Relaxed structures from a DFT study of the coincidence interface of Cu(111) with O-terminated α-quartz SiO2(0001)

They can include metastable forms and reference structures, such as a clean host or a free molecule. Learned potentials proposed many of the starting structures, and made any amorphous part.

A slab (Cu87O36Si15), relaxed in r2SCAN with the first 21 atoms held:
138
Lattice="7.585 4.3792 0 -7.585 4.3792 0 0 0 38.024" pbc="T T F"
Si -5.202 5.273 14.719
Si -0.145 5.273 14.719
Si 4.911 5.273 14.719
O -5.682 3.957 15.517
O -0.626 3.957 15.517
O 4.431 3.957 15.517
O -2.486 2.061 15.856
O 2.571 2.061 15.856
O 0.042 6.44 15.856
Cu -2.304 3.803 16.88
Cu 2.752 3.803 16.88
Cu 0.224 8.182 16.88
Cu -1.096 1.52 17.23
Cu -4.838 3.717 17.247
Cu 0.219 3.717 17.247
Cu 5.275 3.717 17.247
Cu -3.624 5.899 17.23
Cu 1.432 5.899 17.23
Cu 1.357 1.556 17.322
Cu -1.172 5.936 17.322
Cu 3.885 5.936 17.322
O -0.53 1.843 6.182
O -3.057 6.229 6.185
O 1.998 6.23 6.186
O -0.759 3.025 7.255
O 4.299 3.026 7.264
O 1.765 7.406 7.266
Si -0.222 1.569 7.747
Si -2.751 5.947 7.749
Si 2.305 5.949 7.75
O 1.27 1.402 8.279
O -1.259 5.78 8.281
O 3.797 5.784 8.282
O -3.756 5.069 8.652
O 1.301 5.069 8.654
O 6.357 5.073 8.655
Si -5.204 5.306 9.344
Si -0.147 5.305 9.345
Si 4.909 5.307 9.345
O -5.663 3.918 10.037
O -0.605 3.916 10.038
O 4.451 3.918 10.037
O -2.519 2.099 10.457
O 2.54 2.098 10.453
O 0.012 6.476 10.455
Si -1.569 3.214 11.136
Si 3.487 3.215 11.135
Si 0.96 7.593 11.135
O -2.507 4.338 11.816
O 2.549 4.338 11.815
O 0.021 8.716 11.816
O -0.623 2.502 12.238
O -3.152 6.882 12.237
O 1.906 6.882 12.237
Si -0.139 1.124 12.925
Si -2.668 5.504 12.925
Si 2.389 5.504 12.925
O 1.289 1.381 13.632
O -1.239 5.761 13.633
O 3.817 5.76 13.632
O -3.767 5.027 14.01
O 1.29 5.028 14.01
O 6.346 5.026 14.01
Cu 0.135 0.809 19.213
Cu -3.621 3.045 19.244
Cu -1.121 3.027 19.233
Cu 1.433 3.044 19.247
Cu 3.937 3.026 19.233
Cu -2.392 5.188 19.213
Cu 2.664 5.188 19.213
Cu -1.094 7.425 19.247
Cu 1.407 7.406 19.23
Cu -4.901 5.2 19.296
Cu 0.156 5.198 19.298
Cu 5.211 5.199 19.299
Cu -2.378 2.3 21.307
Cu 0.148 2.292 21.301
Cu 2.678 2.299 21.307
Cu -6.182 4.484 21.307
Cu -3.635 4.485 21.326
Cu -1.124 4.485 21.312
Cu 1.422 4.483 21.332
Cu 3.931 4.482 21.312
Cu 6.477 4.486 21.331
Cu -2.377 6.671 21.301
Cu 0.151 6.679 21.308
Cu 2.678 6.671 21.295
Cu -1.116 1.571 23.381
Cu 1.414 1.567 23.369
Cu -4.909 3.755 23.364
Cu -2.376 3.756 23.38
Cu 0.148 3.755 23.371
Cu 2.681 3.752 23.388
Cu 5.204 3.755 23.371
Cu -3.641 5.949 23.373
Cu -1.111 5.947 23.378
Cu 1.415 5.948 23.374
Cu 3.942 5.945 23.369
Cu 0.152 8.135 23.381
Cu 0.148 0.841 25.438
Cu -3.641 3.026 25.425
Cu -1.115 3.032 25.444
Cu 1.412 3.025 25.439
Cu 3.946 3.025 25.444
Cu -4.907 5.22 25.426
Cu -2.375 5.219 25.438
Cu 0.154 5.217 25.441
Cu 2.679 5.214 25.439
Cu 5.203 5.217 25.441
Cu -1.113 7.41 25.439
Cu 1.413 7.406 25.432
Cu -2.376 2.299 27.507
Cu 0.149 2.301 27.499
Cu 2.68 2.301 27.506
Cu -6.171 4.491 27.482
Cu -3.638 4.49 27.48
Cu -1.11 4.493 27.5
Cu 1.418 4.485 27.501
Cu 3.943 4.485 27.5
Cu 6.471 4.491 27.5
Cu -2.371 6.679 27.5
Cu 0.15 6.678 27.509
Cu 2.681 6.676 27.482
Cu -4.901 3.762 29.479
Cu 0.153 3.761 29.545
Cu 5.21 3.76 29.545
Cu -1.09 1.56 29.573
Cu 1.409 1.612 29.553
Cu -2.336 3.746 29.556
Cu 2.682 3.784 29.577
Cu -1.132 5.938 29.578
Cu 1.389 5.925 29.556
Cu 3.977 5.922 29.554
Cu -3.632 5.991 29.552
Cu 0.117 8.127 29.558
Cu -6.115 4.473 31.418
Cu -3.675 4.475 31.42
Cu 2.691 6.736 31.42

A slab (Cu87O36Si15), relaxed in r2SCAN with the first 21 atoms held:
138
Lattice="7.585 4.3792 0 -7.585 4.3792 0 0 0 36.2535" pbc="T T F"
Si -5.202 5.273 16.932
Si -0.145 5.273 16.932
Si 4.911 5.273 16.932
O -5.682 3.957 17.729
O -0.626 3.957 17.729
O 4.431 3.957 17.729
O -2.486 2.061 18.068
O 2.571 2.061 18.068
O 0.042 6.44 18.068
Cu -2.304 3.803 19.093
Cu 2.752 3.803 19.093
Cu 0.224 8.182 19.093
Cu -1.096 1.52 19.443
Cu -3.624 5.899 19.443
Cu 1.432 5.899 19.443
Cu 1.357 1.556 19.535
Cu -4.838 3.717 19.459
Cu 0.219 3.717 19.459
Cu 5.275 3.717 19.459
Cu -1.172 5.936 19.535
Cu 3.885 5.936 19.535
Cu -3.414 2.147 6.247
Cu 1.643 2.147 6.247
Cu -0.886 6.527 6.247
Cu -4.718 4.397 6.269
Cu 0.339 4.397 6.269
Cu 5.395 4.397 6.269
Cu -7.188 4.378 6.761
Cu -2.131 4.378 6.761
Cu 2.926 4.378 6.761
Cu -0.955 2.173 6.878
Cu -3.483 6.552 6.878
Cu 1.573 6.552 6.878
Cu -4.044 3.266 8.384
Cu 1.012 3.266 8.384
Cu -1.516 7.646 8.384
O -2.48 4.158 8.702
O 2.577 4.158 8.702
O 0.049 8.538 8.702
O -0.505 2.33 8.828
O -3.033 6.709 8.828
O 2.024 6.709 8.828
Si -0.102 1.034 9.712
Si -2.63 5.413 9.712
Si 2.426 5.413 9.712
O 1.314 1.348 10.438
O -1.214 5.728 10.438
O 3.843 5.728 10.438
O -3.747 5.058 10.831
O 1.31 5.058 10.831
O 6.366 5.058 10.831
Si -5.169 5.316 11.547
Si -0.113 5.316 11.547
Si 4.944 5.316 11.547
O -5.633 3.951 12.27
O -0.576 3.951 12.27
O 4.481 3.951 12.27
O -2.495 2.141 12.611
O 2.562 2.141 12.611
O 0.033 6.52 12.611
Si -1.549 3.228 13.341
Si 3.507 3.228 13.341
Si 0.979 7.607 13.341
O -2.504 4.333 14.028
O 2.553 4.333 14.028
O 0.024 8.712 14.028
O -0.623 2.493 14.44
O -3.152 6.872 14.44
O 1.905 6.872 14.44
Si -0.138 1.12 15.137
Si -2.666 5.499 15.137
Si 2.39 5.499 15.137
O 1.291 1.38 15.84
O -1.237 5.759 15.84
O 3.819 5.759 15.84
O -3.768 5.026 16.218
O 1.288 5.026 16.218
O 6.345 5.026 16.218
Cu 0.135 0.808 21.424
Cu -1.121 3.026 21.442
Cu 3.936 3.026 21.442
Cu -2.393 5.187 21.424
Cu 2.663 5.187 21.424
Cu 1.408 7.405 21.442
Cu -3.622 3.044 21.457
Cu 1.434 3.044 21.457
Cu -4.901 5.198 21.508
Cu 0.155 5.198 21.508
Cu 5.212 5.198 21.508
Cu -1.094 7.423 21.457
Cu -2.379 2.295 23.52
Cu 0.149 2.287 23.513
Cu 2.678 2.295 23.52
Cu -6.182 4.48 23.525
Cu -3.637 4.481 23.544
Cu -1.126 4.48 23.525
Cu 1.42 4.481 23.544
Cu 3.931 4.48 23.525
Cu 6.477 4.481 23.544
Cu -2.38 6.666 23.513
Cu 0.149 6.674 23.52
Cu 2.677 6.666 23.513
Cu -1.117 1.564 25.586
Cu 1.415 1.561 25.583
Cu -4.911 3.748 25.579
Cu -2.377 3.746 25.593
Cu 0.146 3.748 25.579
Cu 2.679 3.746 25.593
Cu 5.203 3.748 25.579
Cu -3.645 5.943 25.586
Cu -1.114 5.94 25.583
Cu 1.411 5.943 25.586
Cu 3.943 5.94 25.583
Cu 0.151 8.125 25.593
Cu 0.148 0.83 27.642
Cu -3.647 3.019 27.643
Cu -1.115 3.019 27.647
Cu 1.41 3.019 27.643
Cu 3.942 3.019 27.647
Cu -4.909 5.207 27.642
Cu -2.38 5.209 27.642
Cu 0.147 5.207 27.642
Cu 2.676 5.209 27.642
Cu 5.204 5.207 27.642
Cu -1.118 7.398 27.643
Cu 1.414 7.398 27.647
Cu -2.38 2.287 29.681
Cu 0.147 2.288 29.686
Cu 2.677 2.287 29.681
Cu -6.172 4.477 29.685
Cu -3.646 4.478 29.685
Cu -1.115 4.477 29.685
Cu 1.41 4.478 29.685
Cu 3.942 4.477 29.685
Cu 6.467 4.478 29.685
Cu -2.381 6.667 29.686
Cu 0.148 6.666 29.681
Cu 2.675 6.667 29.686

A periodic cell (Cu87O36Si15), relaxed in r2SCAN with the first 21 atoms held:
138
Lattice="7.585 4.3792 0 -7.585 4.3792 0 0.9284 1.6236 25.1475" pbc="T T T"
Cu -3.233 2.18 0.552
Cu 1.824 2.18 0.552
Cu -0.704 6.559 0.552
Cu -0.71 2.094 0.918
Cu -4.553 4.276 0.902
Cu 0.504 4.276 0.902
Cu 5.56 4.276 0.902
Cu -3.238 6.473 0.918
Cu 1.818 6.473 0.918
Cu -7.157 4.312 0.994
Cu -2.1 4.312 0.994
Cu 2.956 4.312 0.994
Si -5.202 5.273 23.538
Si -0.145 5.273 23.538
Si 4.911 5.273 23.538
O -0.626 3.957 24.336
O 4.431 3.957 24.336
O 1.903 8.336 24.336
O -5.014 6.44 24.675
O 0.042 6.44 24.675
O 5.099 6.44 24.675
Cu 0.503 1.423 2.918
Cu -3.324 3.567 2.884
Cu 1.733 3.567 2.884
Cu -4.582 5.785 2.903
Cu -2.025 5.802 2.918
Cu 0.475 5.785 2.903
Cu 3.032 5.802 2.918
Cu 5.531 5.785 2.903
Cu -0.796 7.946 2.884
Cu -0.777 3.579 2.969
Cu 4.28 3.579 2.969
Cu 1.752 7.958 2.969
Cu -2.06 2.864 4.98
Cu 0.486 2.866 5.001
Cu 2.997 2.864 4.98
Cu -5.841 5.059 4.981
Cu -3.314 5.051 4.969
Cu -0.784 5.059 4.981
Cu 1.742 5.051 4.969
Cu 4.272 5.059 4.981
Cu 6.799 5.051 4.969
Cu -2.042 7.245 5.001
Cu 0.468 7.244 4.98
Cu 3.015 7.245 5.001
Cu -0.792 2.136 7.038
Cu -2.054 4.328 7.038
Cu 3.003 4.328 7.038
Cu -3.321 6.515 7.038
Cu 1.736 6.515 7.038
Cu 0.474 8.707 7.038
Cu 1.744 2.138 7.056
Cu -4.579 4.332 7.051
Cu 0.478 4.332 7.051
Cu 5.534 4.332 7.051
Cu -0.784 6.517 7.056
Cu 4.272 6.517 7.056
Cu 0.47 1.409 9.092
Cu -3.313 3.604 9.122
Cu -0.797 3.6 9.094
Cu 1.743 3.604 9.122
Cu 4.26 3.6 9.094
Cu -4.582 5.793 9.128
Cu -2.059 5.788 9.092
Cu 0.474 5.793 9.128
Cu 2.998 5.788 9.092
Cu 5.531 5.793 9.128
Cu -0.785 7.983 9.122
Cu 1.732 7.979 9.094
Cu 0.455 2.866 11.132
Cu -5.88 5.049 11.148
Cu -0.823 5.049 11.148
Cu 4.233 5.049 11.148
Cu -2.073 7.246 11.132
Cu 2.983 7.246 11.132
Cu -2.04 2.88 11.212
Cu 3.017 2.88 11.212
Cu -3.306 5.078 11.206
Cu 1.751 5.078 11.206
Cu 6.807 5.078 11.206
Cu 0.489 7.26 11.212
Cu 1.703 2.105 13.11
Cu -4.637 4.34 13.106
Cu 0.419 4.34 13.106
Cu 5.476 4.34 13.106
Cu -0.825 6.484 13.11
Cu 4.232 6.484 13.11
Cu -0.815 2.146 13.343
Cu -2.098 4.31 13.326
Cu 2.959 4.31 13.326
Cu -3.344 6.525 13.343
Cu 1.713 6.525 13.343
Cu 0.43 8.689 13.326
Cu 1.047 3.238 15.196
Cu -1.481 7.617 15.196
Cu 3.575 7.617 15.196
O -2.443 4.145 15.319
O 2.614 4.145 15.319
O 0.085 8.524 15.319
O -0.509 2.306 15.367
O -3.037 6.685 15.367
O 2.019 6.685 15.367
Si -2.663 5.413 16.296
Si 2.394 5.413 16.296
Si 7.45 5.413 16.296
O -6.349 5.779 17.091
O -1.292 5.779 17.091
O 3.764 5.779 17.091
O -3.826 5.053 17.366
O 1.23 5.053 17.366
O 6.287 5.053 17.366
Si -5.212 5.323 18.15
Si -0.155 5.323 18.15
Si 4.901 5.323 18.15
O -0.602 3.943 18.85
O 4.454 3.943 18.85
O 1.926 8.322 18.85
O -5.021 6.506 19.224
O 0.035 6.506 19.224
O 5.092 6.506 19.224
Si -1.553 3.224 19.949
Si 3.504 3.224 19.949
Si 0.976 7.603 19.949
O -2.505 4.333 20.626
O 2.552 4.333 20.626
O 0.024 8.713 20.626
O -0.611 2.495 21.034
O -3.139 6.874 21.034
O 1.918 6.874 21.034
Si -2.664 5.5 21.742
Si 2.392 5.5 21.742
Si 7.449 5.5 21.742
O -6.291 5.757 22.439
O -1.234 5.757 22.439
O 3.822 5.757 22.439
O -3.773 5.029 22.811
O 1.284 5.029 22.811
O 6.341 5.029 22.811

A slab (Cu84O36Si15), relaxed in r2SCAN with the first 21 atoms held:
135
Lattice="7.585 4.3792 0 -7.585 4.3792 0 0 0 36.0682" pbc="T T F"
Si -5.202 5.273 14.719
Si -0.145 5.273 14.719
Si 4.911 5.273 14.719
O -5.682 3.957 15.517
O -0.626 3.957 15.517
O 4.431 3.957 15.517
O -2.486 2.061 15.856
O 2.571 2.061 15.856
O 0.042 6.44 15.856
Cu -2.304 3.803 16.88
Cu 2.752 3.803 16.88
Cu 0.224 8.182 16.88
Cu -1.096 1.52 17.23
Cu -4.838 3.717 17.247
Cu 0.219 3.717 17.247
Cu 5.275 3.717 17.247
Cu -3.624 5.899 17.23
Cu 1.432 5.899 17.23
Cu 1.357 1.556 17.322
Cu -1.172 5.936 17.322
Cu 3.885 5.936 17.322
O -0.526 1.852 6.186
O -3.055 6.231 6.186
O 2.002 6.231 6.186
O -0.756 3.029 7.264
O 4.301 3.029 7.264
O 1.772 7.409 7.264
Si -0.22 1.572 7.75
Si -2.748 5.951 7.75
Si 2.309 5.951 7.75
O 1.272 1.404 8.282
O -1.256 5.783 8.282
O 3.8 5.783 8.282
O -3.753 5.074 8.656
O 1.304 5.074 8.656
O 6.36 5.074 8.656
Si -5.201 5.307 9.346
Si -0.144 5.307 9.346
Si 4.912 5.307 9.346
O -5.66 3.918 10.038
O -0.603 3.918 10.038
O 4.454 3.918 10.038
O -2.515 2.099 10.458
O 2.542 2.099 10.458
O 0.013 6.478 10.458
Si -1.568 3.217 11.137
Si 3.488 3.217 11.137
Si 0.96 7.597 11.137
O -2.507 4.343 11.812
O 2.55 4.343 11.812
O 0.021 8.722 11.812
O -0.624 2.507 12.242
O -3.153 6.887 12.242
O 1.904 6.887 12.242
Si -0.14 1.127 12.925
Si -2.668 5.506 12.925
Si 2.388 5.506 12.925
O 1.289 1.381 13.633
O -1.239 5.761 13.633
O 3.817 5.761 13.633
O -3.767 5.027 14.008
O 1.289 5.027 14.008
O 6.346 5.027 14.008
Cu 0.135 0.807 19.213
Cu -3.622 3.043 19.248
Cu -1.121 3.025 19.233
Cu 1.434 3.043 19.248
Cu 3.936 3.025 19.233
Cu -2.393 5.187 19.213
Cu 2.664 5.187 19.213
Cu -1.094 7.423 19.248
Cu 1.408 7.405 19.233
Cu -4.901 5.198 19.299
Cu 0.155 5.198 19.299
Cu 5.212 5.198 19.299
Cu -2.378 2.297 21.308
Cu 0.149 2.288 21.3
Cu 2.678 2.297 21.308
Cu -6.183 4.481 21.311
Cu -3.635 4.482 21.331
Cu -1.126 4.481 21.311
Cu 1.421 4.482 21.331
Cu 3.931 4.481 21.311
Cu 6.478 4.482 21.331
Cu -2.379 6.668 21.3
Cu 0.15 6.676 21.308
Cu 2.677 6.668 21.3
Cu -1.116 1.566 23.378
Cu 1.415 1.563 23.374
Cu -2.377 3.749 23.386
Cu 2.68 3.749 23.386
Cu -4.91 3.751 23.37
Cu 0.146 3.751 23.37
Cu 5.203 3.751 23.37
Cu -3.644 5.945 23.378
Cu -1.114 5.942 23.374
Cu 1.412 5.945 23.378
Cu 3.943 5.942 23.374
Cu 0.151 8.128 23.386
Cu 0.149 0.833 25.435
Cu -3.646 3.022 25.438
Cu -1.114 3.023 25.445
Cu 1.41 3.022 25.438
Cu 3.943 3.023 25.445
Cu -4.909 5.21 25.44
Cu -2.38 5.213 25.435
Cu 0.148 5.21 25.44
Cu 2.677 5.213 25.435
Cu 5.205 5.21 25.44
Cu -1.118 7.401 25.438
Cu 1.414 7.402 25.445
Cu -2.38 2.293 27.497
Cu 0.15 2.291 27.499
Cu 2.676 2.293 27.497
Cu -6.174 4.483 27.499
Cu -3.642 4.482 27.497
Cu -1.117 4.483 27.499
Cu 1.415 4.482 27.497
Cu 3.939 4.483 27.499
Cu 6.471 4.482 27.497
Cu -2.379 6.67 27.499
Cu 0.148 6.672 27.497
Cu 2.678 6.67 27.499
Cu -1.116 1.564 29.54
Cu 1.414 1.563 29.543
Cu -4.909 3.753 29.536
Cu -2.379 3.752 29.542
Cu 0.148 3.753 29.536
Cu 2.678 3.752 29.542
Cu 5.205 3.753 29.536
Cu -3.644 5.943 29.54
Cu -1.115 5.942 29.543
Cu 1.412 5.943 29.54
Cu 3.942 5.942 29.543
Cu 0.149 8.131 29.542

A periodic cell (Cu87O72Si33), relaxed in r2SCAN with the first 21 atoms held:
192
Lattice="7.585 4.3792 -0.0002 -7.585 4.3792 0.0005 0.9267 1.625 35.9199" pbc="T T T"
Cu -3.233 2.18 0.552
Cu 1.824 2.18 0.552
Cu -0.705 6.559 0.552
Cu -0.71 2.094 0.917
Cu -4.553 4.276 0.901
Cu 0.504 4.276 0.901
Cu 5.56 4.276 0.901
Cu -3.238 6.473 0.918
Cu 1.818 6.473 0.917
Cu -7.157 4.312 0.994
Cu -2.1 4.312 0.993
Cu 2.956 4.312 0.993
Si -5.205 5.276 34.313
Si -0.148 5.276 34.313
Si 4.908 5.276 34.313
O -0.629 3.96 35.109
O 4.428 3.96 35.109
O 1.9 8.339 35.109
O -5.018 6.443 35.448
O 0.039 6.443 35.448
O 5.096 6.443 35.448
Cu -2.052 1.409 2.902
Cu 0.505 1.426 2.916
Cu -3.323 3.57 2.884
Cu 1.734 3.57 2.884
Cu -4.581 5.788 2.903
Cu -2.023 5.805 2.916
Cu 0.476 5.788 2.902
Cu 3.033 5.805 2.916
Cu -0.794 7.949 2.885
Cu -5.832 3.582 2.968
Cu -0.775 3.582 2.968
Cu 4.281 3.582 2.968
Cu -2.057 2.871 4.98
Cu 0.489 2.872 5.001
Cu 3 2.871 4.98
Cu -5.838 5.065 4.98
Cu -3.311 5.058 4.968
Cu -0.781 5.065 4.98
Cu 1.745 5.058 4.968
Cu 4.275 5.065 4.98
Cu 6.802 5.058 4.968
Cu 0.471 7.25 4.98
Cu -2.039 7.251 5.001
Cu 3.017 7.251 5
Cu -0.789 2.145 7.038
Cu -2.05 4.337 7.038
Cu 3.006 4.337 7.038
Cu -3.317 6.524 7.039
Cu 1.739 6.524 7.038
Cu 0.478 8.716 7.038
Cu 1.748 2.147 7.055
Cu -4.575 4.341 7.051
Cu 0.481 4.341 7.051
Cu 5.538 4.341 7.051
Cu -0.78 6.526 7.055
Cu 4.276 6.526 7.055
Cu 0.474 1.42 9.091
Cu -3.309 3.615 9.122
Cu -0.793 3.611 9.093
Cu 1.747 3.615 9.122
Cu 4.264 3.611 9.093
Cu -4.578 5.804 9.128
Cu -2.055 5.799 9.091
Cu 0.479 5.804 9.128
Cu 3.002 5.799 9.091
Cu 5.535 5.804 9.128
Cu -0.781 7.994 9.122
Cu 1.736 7.99 9.093
Cu 0.459 2.878 11.132
Cu -5.877 5.061 11.147
Cu -0.82 5.061 11.147
Cu 4.237 5.061 11.147
Cu -2.07 7.257 11.132
Cu 2.987 7.257 11.132
Cu -2.036 2.892 11.213
Cu 3.021 2.892 11.213
Cu -3.302 5.09 11.206
Cu 1.755 5.09 11.206
Cu 6.811 5.09 11.206
Cu 0.493 7.271 11.213
Cu 1.706 2.115 13.108
Cu -4.635 4.352 13.105
Cu 0.421 4.352 13.105
Cu 5.478 4.352 13.105
Cu -0.822 6.494 13.108
Cu 4.234 6.494 13.108
Cu -0.812 2.157 13.344
Cu -2.096 4.321 13.327
Cu 2.96 4.321 13.327
Cu -3.34 6.537 13.345
Cu 1.716 6.537 13.344
Cu 0.432 8.7 13.328
Cu -4.011 3.247 15.194
Cu 1.046 3.247 15.194
Cu -1.482 7.627 15.194
O -2.443 4.152 15.325
O 2.614 4.152 15.325
O 0.086 8.531 15.326
O -0.508 2.314 15.378
O -3.036 6.693 15.378
O 2.02 6.693 15.378
Si -2.66 5.42 16.301
Si 2.396 5.42 16.301
Si 7.453 5.42 16.301
O 1.239 1.4 17.1
O -1.289 5.779 17.1
O 3.767 5.779 17.1
O -3.818 5.062 17.381
O 1.238 5.062 17.381
O 6.295 5.062 17.381
Si -5.206 5.331 18.156
Si -0.15 5.331 18.156
Si 4.907 5.331 18.156
O -0.593 3.957 18.873
O 4.464 3.957 18.873
O 1.936 8.336 18.873
O 2.566 2.139 19.23
O 0.038 6.518 19.23
O 5.095 6.518 19.23
Si -1.549 3.231 19.957
Si 3.508 3.231 19.957
Si 0.979 7.61 19.957
O -2.503 4.334 20.648
O 2.554 4.334 20.648
O 0.025 8.713 20.648
O -0.614 2.499 21.049
O -3.142 6.878 21.049
O 1.915 6.878 21.049
Si -2.658 5.506 21.753
Si 2.399 5.506 21.753
Si 7.455 5.506 21.753
O -6.284 5.771 22.45
O -1.227 5.771 22.449
O 3.829 5.771 22.449
O -3.76 5.043 22.837
O 1.296 5.043 22.837
O 6.353 5.043 22.836
Si -5.187 5.312 23.548
Si -0.13 5.312 23.548
Si 4.927 5.312 23.548
O -0.614 3.941 24.243
O 4.443 3.941 24.243
O 1.914 8.32 24.243
O -5.031 6.496 24.633
O 0.025 6.496 24.633
O 5.082 6.496 24.633
Si -1.557 3.219 25.343
Si 3.499 3.219 25.343
Si 0.971 7.598 25.343
O -2.505 4.322 26.039
O 2.552 4.322 26.039
O 0.024 8.702 26.04
O -0.608 2.493 26.427
O -3.136 6.872 26.428
O 1.92 6.872 26.427
Si -2.655 5.502 27.138
Si 2.401 5.502 27.138
Si 7.458 5.502 27.138
O -6.281 5.768 27.831
O -1.224 5.768 27.831
O 3.833 5.768 27.831
O -3.757 5.045 28.225
O 1.3 5.045 28.225
O 6.356 5.045 28.224
Si -5.185 5.311 28.932
Si -0.128 5.311 28.932
Si 4.928 5.311 28.932
O -0.612 3.939 29.628
O 4.445 3.939 29.628
O 1.917 8.318 29.627
O -5.033 6.497 30.017
O 0.024 6.497 30.017
O 5.08 6.497 30.016
Si -1.562 3.222 30.725
Si 3.495 3.222 30.725
Si 0.966 7.601 30.725
O -2.511 4.333 31.409
O 2.546 4.333 31.409
O 0.017 8.712 31.409
O -0.619 2.499 31.818
O -3.147 6.878 31.818
O 1.909 6.878 31.818
Si -2.669 5.502 32.517
Si 2.388 5.502 32.517
Si 7.445 5.502 32.517
O -6.295 5.76 33.218
O -1.239 5.76 33.218
O 3.818 5.76 33.218
O -3.772 5.032 33.597
O 1.285 5.032 33.597
O 6.342 5.032 33.596

A slab (Cu84O72Si33), relaxed in r2SCAN with the first 21 atoms held:
189
Lattice="7.585 4.3792 0 -7.585 4.3792 0 0 0 46.6942" pbc="T T F"
Si -5.202 5.273 25.345
Si -0.145 5.273 25.345
Si 4.911 5.273 25.345
O -5.682 3.957 26.143
O -0.626 3.957 26.143
O 4.431 3.957 26.143
O -2.486 2.061 26.482
O 2.571 2.061 26.482
O 0.042 6.44 26.482
Cu -2.304 3.803 27.506
Cu 2.752 3.803 27.506
Cu 0.224 8.182 27.506
Cu -1.096 1.52 27.856
Cu 1.357 1.556 27.948
Cu -4.838 3.717 27.873
Cu 0.219 3.717 27.873
Cu 5.275 3.717 27.873
Cu -3.624 5.899 27.856
Cu -1.172 5.936 27.948
Cu 1.432 5.899 27.856
Cu 3.885 5.936 27.948
O -0.53 1.86 6.061
O -3.059 6.239 6.061
O 1.998 6.239 6.061
O -0.756 3.036 7.142
O 4.301 3.036 7.142
O 1.773 7.415 7.142
Si -0.218 1.578 7.624
Si -2.747 5.957 7.624
Si 2.31 5.957 7.624
O 1.275 1.407 8.15
O -1.253 5.786 8.15
O 3.804 5.786 8.15
O -3.75 5.079 8.531
O 1.307 5.079 8.531
O 6.363 5.079 8.531
Si -5.2 5.313 9.218
Si -0.143 5.313 9.218
Si 4.913 5.313 9.218
O -5.659 3.925 9.911
O -0.603 3.925 9.911
O 4.454 3.925 9.911
O -2.517 2.107 10.328
O 2.54 2.107 10.328
O 0.012 6.486 10.328
Si -1.568 3.224 11.008
Si 3.488 3.224 11.008
Si 0.96 7.603 11.008
O -2.507 4.349 11.685
O 2.55 4.349 11.685
O 0.022 8.728 11.685
O -0.625 2.513 12.113
O -3.153 6.892 12.113
O 1.903 6.892 12.113
Si -0.136 1.134 12.797
Si -2.664 5.513 12.797
Si 2.393 5.513 12.797
O 1.295 1.393 13.498
O -1.233 5.772 13.498
O 3.823 5.772 13.498
O -3.762 5.039 13.884
O 1.295 5.039 13.884
O 6.351 5.039 13.884
Si -5.191 5.305 14.588
Si -0.134 5.305 14.588
Si 4.922 5.305 14.588
O -5.675 3.93 15.282
O -0.619 3.93 15.282
O 4.438 3.93 15.282
O -2.507 2.102 15.686
O 2.55 2.102 15.686
O 0.021 6.481 15.686
Si -1.562 3.211 16.381
Si 3.495 3.211 16.381
Si 0.966 7.591 16.381
O -2.507 4.32 17.076
O 2.549 4.32 17.076
O 0.021 8.7 17.076
O -0.613 2.493 17.475
O -3.142 6.873 17.475
O 1.915 6.873 17.475
Si -0.128 1.12 18.173
Si -2.657 5.499 18.173
Si 2.4 5.499 18.173
O 1.305 1.383 18.869
O -1.224 5.763 18.869
O 3.833 5.763 18.869
O -3.752 5.04 19.268
O 1.304 5.04 19.268
O 6.361 5.04 19.268
Si -5.185 5.304 19.966
Si -0.128 5.304 19.966
Si 4.928 5.304 19.966
O -5.67 3.931 20.663
O -0.613 3.931 20.663
O 4.444 3.931 20.663
O -2.507 2.105 21.06
O 2.55 2.105 21.06
O 0.021 6.484 21.06
Si -1.563 3.214 21.758
Si 3.494 3.214 21.758
Si 0.965 7.593 21.758
O -2.509 4.325 22.448
O 2.547 4.325 22.448
O 0.019 8.704 22.448
O -0.62 2.495 22.857
O -3.148 6.874 22.857
O 1.908 6.874 22.857
Si -0.139 1.119 23.55
Si -2.667 5.498 23.55
Si 2.39 5.498 23.55
O 1.291 1.378 24.256
O -1.238 5.758 24.256
O 3.819 5.758 24.256
O -3.766 5.028 24.638
O 1.291 5.028 24.638
O 6.347 5.028 24.638
Cu 0.136 0.808 29.839
Cu -2.393 5.187 29.839
Cu 2.664 5.187 29.839
Cu -3.622 3.044 29.873
Cu -1.121 3.026 29.859
Cu 1.434 3.044 29.873
Cu 3.936 3.026 29.859
Cu -4.901 5.198 29.925
Cu 0.156 5.198 29.925
Cu 5.212 5.198 29.925
Cu -1.094 7.423 29.873
Cu 1.408 7.405 29.859
Cu -2.378 2.297 31.933
Cu 0.149 2.289 31.926
Cu 2.679 2.297 31.933
Cu -6.182 4.482 31.937
Cu -1.126 4.482 31.937
Cu 3.931 4.482 31.937
Cu -2.379 6.668 31.926
Cu 0.15 6.677 31.933
Cu 2.678 6.668 31.926
Cu -3.635 4.483 31.957
Cu 1.421 4.483 31.957
Cu 6.478 4.483 31.957
Cu -1.116 1.567 34.004
Cu 1.415 1.564 34
Cu -2.377 3.75 34.011
Cu 2.68 3.75 34.011
Cu -4.91 3.752 33.996
Cu 0.147 3.752 33.996
Cu 5.203 3.752 33.996
Cu -3.644 5.946 34.004
Cu -1.113 5.943 34
Cu 1.413 5.946 34.004
Cu 3.943 5.943 34
Cu 0.152 8.129 34.011
Cu 0.149 0.834 36.061
Cu -3.646 3.023 36.064
Cu -1.113 3.024 36.07
Cu 1.411 3.023 36.064
Cu 3.943 3.024 36.07
Cu -4.908 5.211 36.066
Cu -2.379 5.214 36.061
Cu 0.149 5.211 36.066
Cu 2.678 5.214 36.061
Cu 5.205 5.211 36.066
Cu -1.117 7.402 36.064
Cu 1.415 7.403 36.07
Cu -2.38 2.294 38.123
Cu 0.15 2.292 38.124
Cu 2.677 2.294 38.123
Cu -6.173 4.484 38.124
Cu -3.641 4.483 38.123
Cu -1.117 4.484 38.124
Cu 1.415 4.483 38.123
Cu 3.94 4.484 38.124
Cu 6.472 4.483 38.123
Cu -2.378 6.671 38.124
Cu 0.148 6.673 38.123
Cu 2.679 6.671 38.124
Cu -1.115 1.565 40.165
Cu 1.414 1.564 40.169
Cu -4.908 3.754 40.161
Cu -2.378 3.753 40.168
Cu 0.149 3.754 40.161
Cu 2.678 3.753 40.168
Cu 5.205 3.754 40.161
Cu -3.644 5.944 40.165
Cu -1.114 5.943 40.169
Cu 1.413 5.944 40.165
Cu 3.943 5.943 40.169
Cu 0.15 8.132 40.168
